Relaxed point defects in Hf3Lu4O12 (P-1)

Each is one defect in a periodic cell, named by the atoms that it adds and removes. Nearby atoms may have rearranged, and its site needn't be the most stable one. Unless it was free, the lattice is the bulk crystal's, which may come from another functional.

Lu in place of one O atom (Hf12Lu17O47, charge -2, atomic moments summing to 0.8 μB), loosely relaxed in r2SCAN:
76
Lattice="-7.2556 -1.2633 6.0562 -7.2407 6.3341 -0.0021 -3.1937 -3.9072 -12.0841" pbc="T T T"
Hf -5.81 -1.942 -11.47
O -6.512 -2.493 -9.565
O -9.819 2.276 -9.445
Hf -7.882 1.778 -9.103
Hf -6.809 -4.503 -9.03
O -8.096 -0.27 -8.613
O -12.128 1.307 -8.635
Lu -11.913 -0.889 -8.277
Lu -5.631 -0.761 -8.222
O -3.887 -2.06 -7.909
O -10.026 -2.022 -7.91
Lu -9.717 -4.07 -7.23
Lu -10.673 2.236 -7.244
O -7.481 -4.188 -7.108
O -8.398 1.893 -7.117
Hf -8.824 -0.697 -6.678
O -13.01 -1.446 -6.489
O -6.791 -1.381 -6.477
O -10.688 0.129 -6.548
O -8.939 -2.481 -5.582
O -12.332 2.27 -5.605
O -9.793 3.532 -5.628
O -11.247 -4.121 -5.512
Hf -6.918 -3.186 -5.412
Hf -7.767 2.972 -5.402
O -14.493 0.235 -4.989
Lu -12.236 0.121 -4.879
O -8.288 0.283 -4.945
Lu -6.063 0.051 -4.686
O -11.867 -1.921 -4.165
O -5.869 -1.985 -4.11
Lu -11.118 3.471 -3.961
Lu -10.004 -3.124 -3.793
O -10.798 1.163 -3.553
O -14.879 2.548 -3.526
O -8.389 2.555 -3.459
O -4.643 1.176 -3.323
Hf -2.605 0.445 -3.038
Hf -8.91 0.57 -2.964
O -13.174 0.124 -2.718
O -2.8 -1.551 -2.475
O -9.055 -1.514 -2.508
O -6.937 0.125 -2.537
Lu -7.712 4.286 -2.204
Lu -6.794 -2.054 -2.145
O -12.081 3.253 -1.941
O -5.842 3.148 -1.799
Lu -11.792 1.206 -1.55
Lu -5.437 1.08 -1.201
O -9.462 1.105 -1.093
O -3.192 0.888 -1.037
Hf -9.833 -2.229 -0.611
Hf -10.865 4.339 -0.593
O -5.43 -1.043 -0.469
O -14.925 3.429 -0.425
O -8.777 3.822 -0.374
O -6.43 5.33 -0.442
O -10.96 2.592 0.43
O -13.149 0.885 0.461
O -6.971 1.036 0.515
O -4.663 2.615 0.459
Hf -8.719 2.016 0.612
Lu -10.817 0.055 0.686
O -8.972 -1.065 0.986
O -10.3 5.371 1.118
Lu -6.904 -1.182 1.217
Lu -8.04 5.267 1.218
O -13.884 3.116 1.907
O -7.577 3.255 1.924
Lu -5.752 1.985 2.224
Lu -12.056 2.08 2.291
O -9.57 1.339 2.434
O -5.56 -0.174 2.636
O -7.859 -1.153 3.46
O -11.16 3.67 3.567
Hf -11.906 3.117 5.446

Lu in place of one Hf atom (Hf11Lu17O48, charge -1), loosely relaxed in r2SCAN:
76
Lattice="-7.2556 -1.2633 6.0562 -7.2407 6.3341 -0.0021 -3.1937 -3.9072 -12.0841" pbc="T T T"
Hf -5.802 -1.924 -11.459
O -6.547 -2.499 -9.587
O -9.775 2.245 -9.498
O -8.124 -0.23 -8.552
O -12.112 1.35 -8.645
Lu -11.899 -0.824 -8.242
Lu -5.668 -0.816 -8.248
O -3.856 -2.04 -7.976
O -10.04 -2.039 -7.911
Lu -9.68 -4.079 -7.218
Lu -10.664 2.321 -7.235
O -7.422 -4.215 -7.108
O -8.4 2.189 -7.14
Hf -8.846 -0.785 -6.661
O -4.554 0.211 -6.558
O -13.006 -1.42 -6.476
O -6.794 -1.436 -6.491
O -10.644 0.161 -6.535
O -8.909 -2.558 -5.603
O -9.881 3.756 -5.58
O -11.27 -4.154 -5.529
O -12.264 2.225 -5.55
Hf -6.827 -3.187 -5.411
Hf -7.842 3.199 -5.418
O -14.484 0.232 -4.973
O -8.237 0.279 -5.001
Lu -5.989 0.124 -4.862
Lu -12.227 0.1 -4.835
O -11.873 -1.943 -4.17
O -5.638 -1.922 -4.171
Lu -10.009 -3.151 -3.814
Lu -10.998 3.217 -3.835
O -14.782 2.593 -3.529
O -8.542 2.632 -3.501
O -10.79 1.037 -3.449
O -4.546 1.04 -3.441
Hf -15.083 0.559 -3.017
Hf -8.839 0.565 -3.038
O -9.056 -1.471 -2.672
O -13.132 0.113 -2.638
O -6.889 0.157 -2.584
O -2.889 -1.437 -2.5
Lu -6.705 -2.039 -2.215
Lu -7.697 4.287 -2.195
O -12.061 3.089 -1.871
O -5.807 3.112 -1.865
Lu -11.729 1.038 -1.199
Lu -5.452 1.072 -1.196
O -9.471 0.845 -1.076
O -3.2 0.975 -1.062
Lu -9.84 -1.915 -0.63
Hf -10.861 4.299 -0.624
O -5.398 -1.053 -0.491
O -6.441 5.287 -0.479
O -7.701 -2.643 -0.398
O -8.796 3.634 -0.436
O -10.922 2.527 0.446
O -13.28 1.007 0.53
O -7.006 1.017 0.492
O -4.679 2.621 0.453
Hf -8.863 1.839 0.648
O -9.166 -0.789 1.139
O -10.272 5.318 1.079
Lu -6.976 -1.128 1.211
Lu -8.017 5.204 1.202
O -13.888 3.176 1.925
O -7.674 3.161 1.879
Lu -12.03 1.968 2.227
Lu -5.785 2.004 2.213
O -5.578 -0.176 2.628
O -9.605 1.428 2.58
Hf -10.865 5.7 3.024
Hf -9.844 -0.639 3.051
O -7.911 -1.122 3.499
O -11.169 3.664 3.535
Hf -11.884 3.114 5.429

Hf in place of one O atom (Hf13Lu16O47, charge +2, atomic moments summing to 1.7 μB), loosely relaxed in r2SCAN:
76
Lattice="-7.2556 -1.2633 6.0562 -7.2407 6.3341 -0.0021 -3.1937 -3.9072 -12.0841" pbc="T T T"
Hf -5.799 -1.914 -11.439
O -6.541 -2.497 -9.568
O -9.804 2.305 -9.465
Hf -7.875 1.805 -9.112
Hf -14.062 1.794 -9.04
O -8.115 -0.262 -8.572
O -12.115 1.332 -8.649
Lu -11.897 -0.85 -8.253
Lu -5.74 -0.855 -8.282
O -10.035 -2.04 -7.908
O -3.838 -1.975 -7.884
Lu -10.68 2.255 -7.257
Lu -9.65 -4.07 -7.207
O -7.418 -4.154 -7.114
O -8.367 2.082 -7.138
Hf -8.854 -0.765 -6.673
O -10.669 0.146 -6.566
O -13.007 -1.447 -6.485
O -6.77 -1.357 -6.441
O -8.894 -2.525 -5.585
O -12.259 2.247 -5.567
O -9.826 3.675 -5.637
O -11.264 -4.123 -5.541
Hf -6.831 -3.19 -5.404
Hf -7.792 3.072 -5.426
O -14.482 0.262 -4.998
O -8.322 0.299 -4.956
Lu -12.233 0.093 -4.897
Lu -6.138 0.062 -4.756
O -11.875 -1.943 -4.155
O -5.669 -1.931 -4.147
Lu -11.014 3.293 -3.9
Lu -10.015 -3.119 -3.846
O -4.506 1.048 -3.45
O -10.805 1.092 -3.496
O -14.778 2.577 -3.512
O -8.507 2.611 -3.492
Hf -8.87 0.602 -2.989
Hf -2.537 0.525 -2.816
O -13.173 0.023 -2.697
O -6.909 0.156 -2.599
O -9.089 -1.494 -2.527
O -2.877 -1.462 -2.478
Lu -6.725 -2.043 -2.201
Lu -7.689 4.296 -2.201
O -12.071 3.186 -1.914
O -5.847 3.1 -1.845
Lu -11.855 1.158 -1.564
Lu -5.473 1.062 -1.171
O -9.501 0.887 -1.026
O -3.228 0.895 -0.997
Hf -9.785 -2.184 -0.697
Hf -10.889 4.315 -0.581
O -5.448 -1.064 -0.47
O -6.437 5.302 -0.476
O -7.74 -2.731 -0.421
O -8.802 3.795 -0.43
O -10.914 2.484 0.427
O -13.135 0.914 0.511
O -7.023 1.003 0.485
O -4.679 2.598 0.454
Hf -8.699 2.076 0.609
Hf -10.769 0.177 0.725
O -9.285 -1.196 1.15
O -10.304 5.304 1.111
Lu -6.992 -1.137 1.209
Lu -8.033 5.28 1.213
O -13.911 3.156 1.883
O -7.597 3.237 1.896
Lu -5.751 1.975 2.238
Lu -12.094 2.127 2.311
O -9.538 1.298 2.414
O -5.579 -0.209 2.613
O -7.869 -1.125 3.476
O -11.157 3.655 3.575
Hf -11.902 3.103 5.469

Hf in place of one O atom (Hf13Lu16O47, charge +4), loosely relaxed in r2SCAN:
76
Lattice="-7.2556 -1.2633 6.0562 -7.2407 6.3341 -0.0021 -3.1937 -3.9072 -12.0841" pbc="T T T"
Hf -5.754 -1.889 -11.374
O -6.565 -2.487 -9.54
Hf -13.949 1.735 -9.069
O -11.84 1.624 -8.793
Hf -10.335 0.322 -8.656
O -8.276 -0.202 -8.495
Lu -5.617 -0.869 -8.19
O -10.073 -1.96 -7.989
O -3.722 -1.95 -7.914
Lu -9.626 -4.094 -7.313
O -7.345 -4.263 -7.165
O -8.531 2.315 -7.174
Lu -10.733 2.573 -6.902
O -10.503 0.279 -6.614
O -6.778 -1.522 -6.489
Hf -8.73 -0.899 -6.501
O -4.439 0.167 -6.512
O -13.01 -1.274 -6.231
O -8.912 -2.671 -5.628
O -6.067 2.214 -5.557
O -11.21 -4.112 -5.498
O -9.919 3.988 -5.498
Hf -6.873 -3.346 -5.351
O -12.239 2.219 -5.431
Hf -7.817 3.247 -5.438
O -14.477 0.506 -4.971
O -8.236 0.2 -4.943
Lu -5.977 0.08 -4.824
Lu -12.213 0.123 -4.743
O -5.74 -1.99 -4.162
O -11.841 -1.957 -4.105
Lu -9.991 -3.092 -3.789
Lu -11.035 3.267 -3.744
O -8.561 2.655 -3.556
O -14.975 2.614 -3.458
O -4.579 0.982 -3.396
O -10.811 1.084 -3.358
Hf -2.612 0.484 -3.125
Hf -15.033 0.636 -2.973
Hf -8.846 0.623 -3.026
O -9.115 -1.431 -2.588
O -13.174 0.015 -2.596
O -6.92 0.218 -2.559
O -2.96 -1.41 -2.439
Lu -7.633 4.286 -2.282
Lu -6.735 -1.982 -2.212
O -12.15 3.083 -1.854
O -5.741 3.187 -1.888
Lu -5.441 1.134 -1.251
O -2.847 1.537 -1.325
Lu -11.75 1.032 -1.19
O -9.49 0.716 -1.035
Hf -9.808 -1.844 -0.641
Hf -10.945 4.282 -0.617
O -5.402 -0.981 -0.526
O -8.791 3.667 -0.513
O -7.782 -2.594 -0.443
O -10.935 2.541 0.389
O -4.636 2.63 0.44
O -6.986 1.052 0.519
Hf -8.854 1.868 0.493
Lu -8.087 5.276 0.869
O -3.032 -0.864 0.975
O -9.172 -0.986 1.067
Lu -6.956 -1.125 1.173
O -13.848 3.172 1.841
O -7.756 3.221 1.893
O -9.709 1.248 2.217
Lu -5.638 1.831 2.154
Lu -12.034 1.912 2.159
O -5.472 -0.285 2.615
O -7.898 -1.108 3.414
O -10.932 3.561 3.555
Lu -9.098 2.19 3.953
Hf -11.848 3.182 5.459
O -13.677 4.075 5.48

Hf in place of one O atom (Hf13Lu16O47, charge +6), loosely relaxed in r2SCAN:
76
Lattice="-7.2556 -1.2633 6.0562 -7.2407 6.3341 -0.0021 -3.1937 -3.9072 -12.0841" pbc="T T T"
Hf -5.831 -1.989 -11.532
O -6.546 -2.458 -9.626
O -9.721 2.16 -9.481
Hf -7.807 1.819 -8.957
O -12.111 1.386 -8.658
O -7.961 -0.264 -8.501
Lu -5.651 -0.839 -8.363
Lu -12.003 -0.802 -8.277
O -10.043 -1.981 -7.921
O -3.815 -2.016 -7.949
Lu -9.685 -4.039 -7.334
Lu -10.696 2.307 -7.271
O -7.373 -3.915 -7.237
O -8.424 2.068 -7.073
Hf -9.008 -0.665 -6.827
O -4.489 0.119 -6.599
O -10.695 0.186 -6.556
O -13.015 -1.414 -6.433
O -9.864 3.848 -5.671
O -11.223 -4.132 -5.596
O -8.777 -2.43 -5.576
O -12.126 2.174 -5.51
Hf -14.027 2.472 -5.411
Hf -7.799 3.26 -5.449
O -8.043 0.099 -5.1
O -14.391 0.517 -5.033
Lu -5.731 0.316 -4.865
Lu -12.114 0.011 -4.808
O -5.946 -1.957 -4.454
O -11.89 -2.004 -4.15
Hf -7.878 -1.56 -4.033
Lu -10.202 -3.349 -3.858
Lu -10.891 3.246 -3.89
O -8.532 2.692 -3.564
O -10.679 1.047 -3.462
O -4.585 1.139 -3.372
O -14.922 2.707 -3.42
Hf -8.852 0.871 -2.803
O -9.314 -1.385 -2.674
O -6.972 -0.117 -2.689
O -13.081 0.125 -2.678
O -2.869 -1.412 -2.576
Lu -7.624 4.389 -2.236
Lu -6.322 -2.154 -1.867
O -11.858 3.068 -1.937
O -5.803 3.145 -1.904
Lu -11.689 1.052 -1.2
Lu -5.453 1.104 -1.193
O -3.237 0.891 -1.088
O -9.468 0.862 -0.989
Hf -9.863 -1.99 -0.636
Hf -10.687 4.416 -0.615
O -7.803 -2.595 -0.494
O -8.705 3.707 -0.485
O -5.327 -1.054 -0.419
O -13.244 1.051 0.441
O -10.869 2.644 0.42
O -4.693 2.606 0.411
O -7.046 1.017 0.454
Hf -8.824 1.98 0.686
O -10.147 5.46 1.025
O -9.346 -1.004 1.063
Lu -7.935 5.199 1.148
Lu -7.033 -1.067 1.239
O -13.892 3.204 1.831
O -7.651 3.189 1.894
Lu -5.778 1.982 2.171
Lu -11.971 2.096 2.207
O -9.606 1.425 2.522
O -5.573 -0.169 2.585
Hf -3.59 -0.586 2.921
Hf -9.849 -0.625 3.028
O -7.907 -1.049 3.403
O -11.136 3.716 3.553
Hf -11.885 3.072 5.38
O -13.609 4.109 5.526

Hf in place of one O atom (Hf13Lu16O47, charge -2), loosely relaxed in r2SCAN:
76
Lattice="-7.2556 -1.2633 6.0562 -7.2407 6.3341 -0.0021 -3.1937 -3.9072 -12.0841" pbc="T T T"
Hf -5.793 -1.928 -11.479
O -6.495 -2.5 -9.578
O -9.819 2.248 -9.452
Hf -7.88 1.788 -9.09
Hf -6.802 -4.504 -9.039
O -8.125 -0.256 -8.576
O -12.119 1.329 -8.628
Lu -11.936 -0.877 -8.287
Lu -5.64 -0.792 -8.218
O -10.054 -2.052 -7.908
O -3.854 -2.032 -7.873
Lu -9.731 -4.097 -7.236
Lu -10.649 2.253 -7.227
O -7.488 -4.204 -7.125
O -8.353 2.048 -7.133
Hf -8.85 -0.79 -6.669
O -10.666 0.136 -6.56
O -6.805 -1.451 -6.493
O -12.995 -1.413 -6.469
O -8.947 -2.551 -5.576
O -12.307 2.271 -5.607
O -9.787 3.598 -5.596
O -11.257 -4.15 -5.504
Hf -6.92 -3.255 -5.401
Hf -7.738 3.056 -5.391
O -8.321 0.231 -4.972
O -14.478 0.342 -5.012
Lu -12.22 0.121 -4.883
Lu -6.091 0.031 -4.728
O -11.85 -1.927 -4.159
O -5.878 -1.999 -4.126
Lu -11.128 3.497 -3.947
Lu -10.009 -3.14 -3.769
O -10.794 1.166 -3.555
O -8.355 2.546 -3.468
O -14.889 2.564 -3.483
O -4.662 1.128 -3.359
Hf -2.611 0.448 -3.076
Hf -8.896 0.582 -2.997
O -13.169 0.078 -2.743
O -9.096 -1.485 -2.505
O -6.944 0.13 -2.536
O -2.79 -1.556 -2.444
Lu -7.699 4.273 -2.184
Lu -6.803 -2.039 -2.148
O -12.104 3.227 -1.94
O -5.805 3.15 -1.796
Lu -11.802 1.173 -1.556
Lu -5.42 1.079 -1.217
O -3.182 0.946 -1.066
O -9.533 1.007 -1.113
Hf -9.828 -2.157 -0.556
Hf -10.855 4.281 -0.589
O -5.397 -1.047 -0.483
O -7.7 -2.782 -0.372
O -8.764 3.715 -0.378
O -6.438 5.31 -0.438
O -10.955 2.526 0.405
O -13.16 0.921 0.497
O -6.901 1.065 0.481
O -4.634 2.664 0.491
Hf -8.754 1.875 0.606
Hf -10.895 0.045 0.703
O -8.919 -0.771 0.946
O -10.295 5.318 1.11
Lu -6.885 -1.145 1.202
Lu -8.043 5.215 1.21
O -13.875 3.151 1.92
O -7.621 3.198 1.926
Lu -5.766 1.999 2.214
Lu -12.041 2.068 2.292
O -9.66 1.361 2.462
O -5.555 -0.159 2.631
O -7.872 -1.172 3.45
O -11.144 3.679 3.569
Hf -11.887 3.14 5.451

Hf in place of one O atom (Hf13Lu16O47, charge -4), loosely relaxed in r2SCAN:
76
Lattice="-7.2556 -1.2633 6.0562 -7.2407 6.3341 -0.0021 -3.1937 -3.9072 -12.0841" pbc="T T T"
Hf -5.782 -1.926 -11.482
O -6.501 -2.493 -9.604
O -9.764 2.214 -9.415
Hf -6.783 -4.506 -9.074
O -8.071 -0.276 -8.618
O -12.115 1.32 -8.644
Lu -11.927 -0.844 -8.251
Lu -5.695 -0.797 -8.244
O -4.028 -2.14 -7.954
O -10.058 -2.019 -7.938
Lu -9.685 -4.065 -7.26
O -7.44 -4.175 -7.159
Lu -10.646 2.215 -7.239
O -8.446 1.528 -6.914
Hf -8.863 -0.673 -6.686
O -13.012 -1.417 -6.481
O -6.824 -1.345 -6.458
O -10.747 0.111 -6.538
Hf -7.64 3.167 -5.755
O -8.965 -2.575 -5.664
O -12.296 2.293 -5.618
O -9.714 3.482 -5.642
O -11.249 -4.169 -5.541
Hf -6.894 -3.167 -5.478
O -5.834 2.028 -5.531
O -14.476 0.303 -4.959
O -8.445 -0.021 -4.794
Lu -12.239 0.136 -4.84
Lu -6.256 0.018 -4.597
O -11.85 -1.941 -4.194
O -5.839 -1.989 -4.103
Lu -11.053 3.546 -3.982
Lu -9.982 -3.172 -3.812
O -14.911 2.601 -3.69
O -10.85 1.229 -3.499
O -4.625 1.081 -3.412
O -8.306 2.454 -3.449
Hf -2.552 0.516 -3.063
Hf -8.965 0.602 -2.922
O -13.133 0.022 -2.755
Hf -15.054 0.685 -2.824
O -9.148 -1.542 -2.543
O -2.717 -1.485 -2.463
O -6.982 0.045 -2.45
Lu -7.681 4.196 -2.268
Lu -6.849 -2.311 -2.152
O -11.956 3.323 -1.97
O -5.771 3.134 -1.819
Lu -12.005 1.26 -1.48
Lu -5.442 1.041 -1.223
O -3.187 0.936 -1.07
O -9.619 0.987 -1.016
Hf -9.87 -2.359 -0.771
Hf -10.792 4.336 -0.602
O -6.419 5.323 -0.462
O -5.33 -1.033 -0.38
O -8.722 3.687 -0.413
O -7.865 -2.419 -0.237
O -6.873 1.146 0.45
O -10.966 2.613 0.457
O -4.623 2.658 0.474
Hf -10.909 -0.225 0.57
Hf -8.795 1.846 0.694
O -8.873 -0.256 1.15
O -10.198 5.367 1.095
Lu -6.904 -1.067 1.217
Lu -7.968 5.208 1.193
O -13.831 3.123 1.802
O -7.646 3.188 1.921
Lu -5.743 2.047 2.215
Lu -12.013 2.055 2.298
O -5.537 -0.118 2.628
O -9.732 1.513 2.617
O -7.825 -1.201 3.41
O -11.205 3.733 3.571
Hf -11.869 3.156 5.493

Hf in place of one O atom (Hf13Lu16O47, charge +3, atomic moments summing to 0.8 μB), loosely relaxed in r2SCAN:
76
Lattice="-7.2556 -1.2633 6.0562 -7.2407 6.3341 -0.0021 -3.1937 -3.9072 -12.0841" pbc="T T T"
Hf -5.794 -1.908 -11.439
O -6.548 -2.495 -9.573
O -9.803 2.311 -9.465
Hf -7.876 1.806 -9.117
Hf -6.816 -4.525 -9.035
O -8.107 -0.265 -8.57
O -12.114 1.331 -8.65
Lu -5.759 -0.863 -8.292
Lu -11.88 -0.845 -8.247
O -10.03 -2.041 -7.908
O -3.851 -1.974 -7.877
Lu -10.685 2.251 -7.26
Lu -9.645 -4.069 -7.211
O -7.418 -4.145 -7.115
O -8.359 2.073 -7.136
Hf -8.849 -0.767 -6.67
O -10.665 0.145 -6.571
O -13.007 -1.452 -6.494
O -6.76 -1.35 -6.43
O -11.265 -4.124 -5.552
O -8.89 -2.525 -5.583
O -12.253 2.244 -5.563
O -9.82 3.671 -5.637
Hf -6.826 -3.192 -5.401
Hf -7.803 3.059 -5.439
O -14.481 0.272 -5.002
O -8.311 0.306 -4.95
Lu -12.229 0.086 -4.901
Lu -6.136 0.049 -4.749
O -11.878 -1.949 -4.155
O -5.657 -1.933 -4.137
Lu -11.013 3.285 -3.898
Lu -10.017 -3.114 -3.846
O -10.797 1.082 -3.498
O -4.469 1.072 -3.491
O -14.772 2.575 -3.507
O -8.495 2.603 -3.498
Hf -8.863 0.597 -2.987
Hf -2.53 0.513 -2.773
O -13.171 0.018 -2.707
O -6.896 0.154 -2.603
O -9.088 -1.492 -2.51
O -2.883 -1.464 -2.476
Lu -6.721 -2.059 -2.196
Lu -7.705 4.291 -2.203
O -12.061 3.148 -1.901
O -5.854 3.094 -1.855
Lu -11.837 1.12 -1.577
Lu -5.478 1.063 -1.159
O -9.538 0.898 -1.016
O -3.242 0.87 -0.982
Hf -9.808 -2.195 -0.7
Hf -10.896 4.316 -0.572
O -5.458 -1.075 -0.47
O -6.446 5.296 -0.487
O -7.767 -2.726 -0.414
O -8.812 3.794 -0.436
O -13.066 0.883 0.472
O -7.016 1.003 0.471
O -10.909 2.489 0.483
O -4.683 2.598 0.452
Hf -8.676 2.087 0.609
Hf -10.79 0.256 0.76
O -9.359 -1.136 1.103
O -10.308 5.294 1.116
Lu -7.009 -1.122 1.203
Lu -8.033 5.285 1.218
O -13.929 3.158 1.865
O -7.589 3.24 1.895
Lu -5.744 1.976 2.245
Lu -12.129 2.228 2.347
O -9.503 1.239 2.375
O -5.58 -0.219 2.604
O -7.87 -1.133 3.448
O -11.155 3.666 3.592
Hf -11.903 3.105 5.486

Hf in place of one O atom (Hf13Lu16O47, charge +1, atomic moments summing to 0.9 μB), loosely relaxed in r2SCAN:
76
Lattice="-7.2556 -1.2633 6.0562 -7.2407 6.3341 -0.0021 -3.1937 -3.9072 -12.0841" pbc="T T T"
Hf -5.803 -1.918 -11.439
O -6.537 -2.497 -9.562
O -9.804 2.3 -9.467
Hf -7.873 1.805 -9.114
Hf -14.066 1.794 -9.036
O -8.108 -0.261 -8.574
O -12.122 1.33 -8.642
Lu -11.902 -0.864 -8.271
Lu -5.727 -0.841 -8.275
O -10.034 -2.037 -7.904
O -3.842 -1.983 -7.896
Lu -10.676 2.255 -7.256
Lu -9.661 -4.069 -7.208
O -7.429 -4.158 -7.108
O -8.373 2.08 -7.149
Hf -8.842 -0.751 -6.671
O -10.667 0.145 -6.566
O -13.008 -1.451 -6.488
O -6.763 -1.364 -6.445
O -8.896 -2.511 -5.582
O -12.267 2.246 -5.577
O -9.827 3.663 -5.638
O -11.262 -4.122 -5.534
Hf -6.834 -3.184 -5.406
Hf -7.79 3.065 -5.43
O -14.485 0.254 -5
O -8.295 0.326 -4.98
Lu -12.235 0.092 -4.903
Lu -6.086 0.066 -4.745
O -11.872 -1.94 -4.157
O -5.677 -1.943 -4.141
Lu -11.012 3.298 -3.903
Lu -10.013 -3.124 -3.843
O -10.802 1.085 -3.52
O -14.788 2.575 -3.52
O -8.505 2.611 -3.499
O -4.539 1.082 -3.39
Hf -8.866 0.596 -3.003
Hf -2.556 0.534 -2.829
O -13.17 0.036 -2.699
O -6.913 0.143 -2.591
O -9.081 -1.497 -2.538
O -2.884 -1.468 -2.486
Lu -6.723 -2.05 -2.192
Lu -7.708 4.295 -2.199
O -12.065 3.175 -1.915
O -5.864 3.106 -1.827
Lu -11.816 1.14 -1.561
Lu -5.473 1.061 -1.174
O -9.462 0.992 -1.082
O -3.224 0.882 -0.982
Hf -9.804 -2.169 -0.704
Hf -10.888 4.302 -0.574
O -5.449 -1.068 -0.472
O -6.438 5.309 -0.47
O -7.739 -2.742 -0.423
O -8.814 3.816 -0.419
O -10.936 2.492 0.439
O -13.14 0.913 0.497
O -7.012 0.995 0.499
O -4.677 2.599 0.458
Hf -8.718 2.044 0.593
Hf -10.739 0.162 0.737
O -9.249 -1.195 1.14
O -10.315 5.308 1.121
Lu -6.99 -1.146 1.209
Lu -8.041 5.268 1.216
O -13.916 3.149 1.89
O -7.588 3.246 1.904
Lu -5.767 1.977 2.233
Lu -12.096 2.101 2.31
O -9.539 1.296 2.438
O -5.584 -0.208 2.624
O -7.879 -1.123 3.485
O -11.167 3.652 3.574
Hf -11.91 3.101 5.463

Hf in place of one O atom (Hf13Lu16O47, charge +5, atomic moments summing to 0.5 μB), loosely relaxed in r2SCAN:
76
Lattice="-7.2556 -1.2633 6.0562 -7.2407 6.3341 -0.0021 -3.1937 -3.9072 -12.0841" pbc="T T T"
Hf -5.844 -1.966 -11.514
O -6.566 -2.475 -9.609
O -9.741 2.198 -9.477
Hf -7.808 1.832 -8.989
O -8.033 -0.218 -8.633
O -12.118 1.376 -8.643
Lu -11.955 -0.809 -8.261
Lu -5.699 -0.83 -8.303
O -9.977 -1.963 -7.911
O -3.825 -2.014 -7.93
Lu -9.704 -4.038 -7.321
Lu -10.682 2.29 -7.27
O -7.446 -4.12 -7.222
O -8.407 2.031 -7.073
Hf -8.897 -0.638 -6.839
O -4.43 0.156 -6.597
O -10.645 0.18 -6.541
O -13.008 -1.399 -6.439
O -9.858 3.836 -5.672
O -11.243 -4.128 -5.592
O -8.785 -2.448 -5.562
O -12.136 2.195 -5.526
Hf -7.803 3.251 -5.453
Hf -14.037 2.498 -5.435
O -14.373 0.527 -5.028
O -8.204 0.183 -4.946
Lu -5.758 0.295 -4.934
Lu -12.102 0.017 -4.808
O -5.899 -1.959 -4.294
O -11.925 -2 -4.144
Hf -7.873 -1.546 -4.039
Lu -10.223 -3.31 -3.852
Lu -10.929 3.276 -3.895
O -8.535 2.724 -3.555
O -10.714 1.086 -3.441
O -4.587 1.103 -3.417
O -14.913 2.704 -3.434
Hf -8.849 0.884 -2.862
O -9.305 -1.412 -2.678
O -6.974 -0.1 -2.652
O -13.093 0.128 -2.653
O -2.866 -1.409 -2.565
Lu -7.622 4.39 -2.234
Lu -6.315 -2.148 -1.874
O -11.845 3.078 -1.915
O -5.79 3.148 -1.913
Lu -11.668 1.048 -1.215
Lu -5.457 1.102 -1.211
O -3.237 0.923 -1.097
O -9.447 0.854 -1.012
Hf -9.851 -1.995 -0.65
Hf -10.685 4.402 -0.615
O -7.795 -2.612 -0.499
O -8.703 3.701 -0.486
O -5.315 -1.049 -0.416
O -13.251 1.045 0.43
O -7.035 1.017 0.445
O -10.859 2.626 0.421
O -4.689 2.633 0.399
Hf -8.821 1.963 0.671
O -10.146 5.442 1.028
O -9.318 -1.019 1.061
Lu -7.026 -1.067 1.231
Lu -7.932 5.203 1.156
O -13.884 3.199 1.826
O -7.658 3.184 1.888
Lu -5.773 1.991 2.155
Lu -11.971 2.061 2.192
O -9.584 1.409 2.523
O -5.577 -0.169 2.579
Hf -3.602 -0.61 2.92
Hf -9.855 -0.63 3.017
O -7.908 -1.053 3.402
O -11.123 3.676 3.515
Hf -11.872 3.106 5.366
O -13.623 4.096 5.533

Hf in place of one O atom (Hf13Lu16O47, charge -1, atomic moments summing to 0.8 μB), loosely relaxed in r2SCAN:
76
Lattice="-7.2556 -1.2633 6.0562 -7.2407 6.3341 -0.0021 -3.1937 -3.9072 -12.0841" pbc="T T T"
Hf -5.802 -1.93 -11.474
O -6.504 -2.494 -9.567
O -9.814 2.265 -9.452
Hf -7.875 1.789 -9.095
Hf -6.81 -4.507 -9.038
O -8.113 -0.264 -8.579
O -12.121 1.326 -8.633
Lu -11.924 -0.87 -8.275
Lu -5.66 -0.805 -8.236
O -10.046 -2.041 -7.911
O -3.844 -2.026 -7.878
Lu -9.719 -4.085 -7.235
Lu -10.659 2.244 -7.237
O -7.478 -4.194 -7.12
O -8.365 2.028 -7.134
Hf -8.84 -0.771 -6.668
O -10.668 0.134 -6.558
O -13.001 -1.425 -6.474
O -6.787 -1.421 -6.474
O -8.934 -2.533 -5.581
O -12.3 2.26 -5.601
O -9.789 3.593 -5.606
O -11.257 -4.134 -5.513
Hf -6.902 -3.237 -5.402
Hf -7.75 3.032 -5.404
O -14.474 0.316 -5.004
O -8.307 0.258 -4.963
Lu -12.223 0.109 -4.881
Lu -6.083 0.034 -4.71
O -11.859 -1.932 -4.158
O -5.832 -1.993 -4.122
Lu -11.104 3.42 -3.94
Lu -10.008 -3.134 -3.793
O -10.794 1.148 -3.541
O -14.868 2.563 -3.495
O -8.389 2.559 -3.469
O -4.648 1.164 -3.348
Hf -2.612 0.459 -3.032
Hf -8.888 0.583 -2.986
O -13.166 0.07 -2.718
O -6.934 0.126 -2.552
O -9.089 -1.497 -2.503
O -2.825 -1.538 -2.476
Lu -6.785 -2.05 -2.157
Lu -7.703 4.289 -2.198
O -12.093 3.218 -1.929
O -5.83 3.154 -1.797
Lu -11.797 1.171 -1.545
Lu -5.437 1.085 -1.207
O -3.195 0.932 -1.055
O -9.494 1.017 -1.085
Hf -9.821 -2.18 -0.594
Hf -10.873 4.307 -0.593
O -5.42 -1.043 -0.481
O -7.706 -2.812 -0.397
O -8.787 3.778 -0.393
O -6.439 5.32 -0.443
O -10.958 2.538 0.415
O -13.141 0.892 0.481
O -6.962 1.044 0.495
O -4.655 2.644 0.48
Hf -8.736 1.981 0.598
Hf -10.841 0.064 0.724
O -8.995 -0.949 0.978
O -10.305 5.334 1.111
Lu -6.908 -1.156 1.204
Lu -8.042 5.251 1.213
O -13.882 3.137 1.902
O -7.609 3.229 1.916
Lu -5.767 1.994 2.221
Lu -12.052 2.088 2.306
O -9.613 1.338 2.412
O -5.563 -0.168 2.626
O -7.874 -1.156 3.45
O -11.143 3.67 3.574
Hf -11.896 3.136 5.458
